Relaxed structures: F-43m GaP(111)B on P-3m1 La2O3(0001)

4 cells of GaP(111)B on 4 of La2O3(0001), with [01-1] along [11-20]; the film is strained by +2.1% and +2.1% in the plane and −0.8% along its normal. The learned potential PET-MAD placed the film on the substrate, for up to three pairs of terminations. DFT then relaxed up to 6 Å on each side of the interface, with the rest of the substrate held and the rest of the film rigid, and the same atoms of each slab alone.

The strained slab of F-43m GaP(111)B alone (32 Ga and 32 P atoms), relaxed in r2SCAN+rVV10:
64
Lattice="7.8482 0 0 -3.9241 6.7967 0 0 0 38.4" pbc="T T F"
Ga 1.964 1.146 7.659
P 1.963 5.677 8.59
P 0.118 2.211 8.801
P 3.809 2.211 8.802
P -1.961 5.812 8.803
Ga -1.961 3.412 9.205
Ga 1.963 3.566 9.628
Ga 0.136 6.732 9.628
Ga 3.79 6.732 9.627
P -1.962 3.41 11.715
P -0.003 0.01 11.959
P 3.929 0.009 11.959
P 1.963 3.414 11.959
Ga 5.887 1.168 12.64
Ga -0.02 4.531 12.64
Ga 3.945 4.531 12.64
Ga 1.963 1.144 12.655
P 1.961 1.142 15.006
P 5.886 1.142 15.006
P -0.001 4.54 15.006
P 3.923 4.54 15.006
Ga 0 2.275 15.761
Ga 3.924 2.275 15.761
Ga -1.963 5.673 15.761
Ga 1.961 5.673 15.761
P -0.001 2.275 18.119
P 3.923 2.275 18.119
P -1.963 5.673 18.119
P 1.961 5.673 18.119
Ga -0.001 0.009 18.874
Ga 3.924 0.009 18.874
Ga -1.963 3.408 18.874
Ga 1.962 3.408 18.874
P -0.001 0.009 21.231
P 3.923 0.009 21.231
P -1.963 3.408 21.231
P 1.961 3.408 21.231
Ga 1.961 1.142 21.986
Ga 5.886 1.142 21.986
Ga 0 4.54 21.986
Ga 3.924 4.54 21.986
P 1.961 1.142 24.343
P 5.886 1.142 24.343
P -0.001 4.54 24.343
P 3.923 4.54 24.343
Ga 0 2.275 25.098
Ga 3.924 2.275 25.098
Ga -1.963 5.673 25.098
Ga 1.961 5.673 25.098
P -0.001 2.282 27.448
P 3.924 2.278 27.446
P -1.958 5.67 27.448
P 1.957 5.673 27.449
Ga 0.001 0.012 28.155
Ga 3.923 0.007 28.239
Ga -1.957 3.412 28.239
Ga 1.957 3.413 28.238
P 0 0.006 30.568
P -1.785 3.506 30.634
P 1.782 3.509 30.632
P -0.002 6.604 30.634
Ga 2.102 1.225 30.728
Ga 5.745 1.222 30.724
Ga 3.923 4.375 30.726

The interface (32 Ga, 24 La, 36 O and 32 P atoms), relaxed in r2SCAN+rVV10:
124
Lattice="7.8482 0 0 -3.9241 6.7967 0 0 0 56" pbc="T T F"
O -0.001 2.262 6.753
O 3.923 2.262 6.753
O -1.963 5.66 6.753
O 1.961 5.66 6.753
La 1.959 1.127 7.381
La 5.883 1.127 7.381
La -0.003 4.525 7.381
La 3.921 4.525 7.381
O 0.003 0.007 8.916
O 3.927 0.007 8.916
O -1.959 3.405 8.916
O 1.965 3.405 8.916
La -0.003 2.263 10.41
La 3.921 2.263 10.41
La -1.965 5.662 10.41
La 1.959 5.662 10.41
O 1.964 1.134 11.083
O 5.888 1.134 11.083
O 0.002 4.532 11.083
O 3.926 4.532 11.083
O 0 2.266 12.849
O 3.924 2.266 12.849
O -1.962 5.664 12.849
O 1.962 5.664 12.849
La 1.962 1.133 13.508
La 5.886 1.133 13.508
La 0 4.531 13.508
La 3.924 4.531 13.508
O 0 0 14.998
O 3.924 0 14.998
O -1.962 3.398 14.998
O 1.962 3.398 14.998
La 0 2.266 16.489
La 3.924 2.266 16.489
La -1.962 5.664 16.489
La 1.962 5.664 16.489
O 1.962 1.133 17.147
O 5.886 1.133 17.147
O 0 4.531 17.147
O 3.924 4.531 17.147
O -0.002 2.216 18.874
O -2.005 5.679 18.897
O 2.005 5.68 18.911
O 3.926 2.297 19.398
La 1.893 1.086 19.629
La 5.959 1.088 19.638
La -0.004 4.509 19.59
La 3.928 4.657 19.677
O 0.018 0.115 20.883
O 1.573 3.541 21.237
O -1.592 3.56 21.231
O -0.021 6.325 21.193
La 3.91 2.316 22.383
La -0.006 2.144 22.498
O 3.905 4.591 22.512
O 2.022 1.083 22.622
O 5.814 1.077 22.552
La -1.871 5.625 22.638
La 1.835 5.621 22.641
O -0.015 5.695 24.424
P 2.014 3.237 25.048
P 5.79 3.232 25.044
P 3.898 6.64 25.095
Ga -0.021 4.367 25.673
Ga 1.598 1.224 26.021
Ga 6.204 1.224 26.029
Ga 3.902 4.38 25.964
P -0.026 4.467 28.124
P 1.959 1.002 28.3
P 5.837 1.003 28.304
P 3.899 4.423 28.3
Ga -0.025 2.211 28.988
Ga 3.897 2.179 29.019
Ga -1.972 5.522 29.008
Ga 1.921 5.521 29.007
P -0.027 2.156 31.364
P 3.897 2.156 31.364
P -1.989 5.555 31.364
P 1.935 5.555 31.364
Ga 1.935 3.289 32.119
Ga 5.859 3.289 32.119
Ga -0.027 6.688 32.119
Ga 3.897 6.688 32.119
P 1.935 3.289 34.476
P 5.859 3.289 34.476
P -0.027 6.688 34.476
P 3.897 6.688 34.476
Ga 1.935 1.024 35.231
Ga 5.859 1.024 35.231
Ga -0.027 4.422 35.231
Ga 3.897 4.422 35.231
P 1.935 1.024 37.589
P 5.859 1.024 37.589
P -0.027 4.422 37.589
P 3.897 4.422 37.589
Ga -0.027 2.156 38.343
Ga 3.897 2.156 38.343
Ga -1.989 5.555 38.343
Ga 1.935 5.555 38.343
P -0.027 2.156 40.701
P 3.897 2.156 40.701
P -1.989 5.555 40.701
P 1.935 5.555 40.701
Ga 1.935 3.289 41.456
Ga 5.859 3.289 41.456
Ga -0.027 6.688 41.456
Ga 3.897 6.688 41.456
P 1.936 3.236 43.823
P 5.862 3.29 43.787
P -0.074 6.715 43.823
P 3.942 6.714 43.823
Ga 5.858 1.008 44.458
Ga -0.01 4.432 44.456
Ga 3.884 4.43 44.459
Ga 1.933 1.025 44.854
P 5.858 1.022 46.802
P -0.023 4.425 46.8
P 3.891 4.426 46.803
Ga 1.932 5.558 47.05
P 1.935 1.021 47.387
Ga -0.247 2.284 47.834
Ga 4.122 2.289 47.841
Ga -1.99 5.293 47.836
P 5.862 3.289 49.325

The strained slab of F-43m GaP(111)B alone (32 Ga and 32 P atoms), relaxed in r2SCAN+rVV10:
64
Lattice="7.8482 0 0 -3.9241 6.7967 0 0 0 38.4" pbc="T T F"
P 1.982 3.318 7.05
P 5.804 3.319 7.05
P 3.894 6.629 7.05
Ga 1.489 1.279 8.014
Ga 6.298 1.279 8.013
Ga -0.031 3.911 8.013
Ga 3.893 4.422 8.023
P 1.962 1.005 10.308
P 5.823 1.005 10.307
P -0.032 4.459 10.308
P 3.892 4.422 10.363
Ga -0.032 2.156 11.061
Ga 3.892 2.174 11.074
Ga -2.009 5.545 11.074
Ga 1.946 5.546 11.074
P -0.033 2.155 13.432
P 3.891 2.155 13.432
P -1.995 5.553 13.432
P 1.929 5.553 13.432
Ga 1.929 3.288 14.187
Ga 5.853 3.288 14.187
Ga -0.033 6.686 14.187
Ga 3.891 6.686 14.187
P 1.929 3.288 16.544
P 5.853 3.288 16.544
P -0.033 6.686 16.544
P 3.891 6.686 16.544
Ga 1.929 1.022 17.299
Ga 5.853 1.022 17.299
Ga -0.033 4.421 17.299
Ga 3.891 4.421 17.299
P 1.929 1.022 19.656
P 5.853 1.022 19.656
P -0.033 4.421 19.656
P 3.891 4.421 19.656
Ga -0.033 2.155 20.411
Ga 3.891 2.155 20.411
Ga -1.995 5.553 20.411
Ga 1.929 5.553 20.411
P -0.033 2.155 22.768
P 3.891 2.155 22.768
P -1.995 5.553 22.768
P 1.929 5.553 22.768
Ga 1.929 3.288 23.523
Ga 5.853 3.288 23.523
Ga -0.033 6.686 23.523
Ga 3.891 6.686 23.523
P 1.931 3.235 25.891
P 5.855 3.288 25.855
P -0.08 6.714 25.891
P 3.936 6.713 25.891
Ga 5.852 1.007 26.525
Ga -0.016 4.431 26.524
Ga 3.878 4.429 26.527
Ga 1.927 1.024 26.922
P 5.852 1.02 28.87
P -0.029 4.423 28.868
P 3.885 4.425 28.87
Ga 1.926 5.557 29.117
P 1.929 1.019 29.455
Ga -0.253 2.282 29.902
Ga 4.116 2.288 29.909
Ga -1.996 5.292 29.904
P 5.856 3.288 31.392
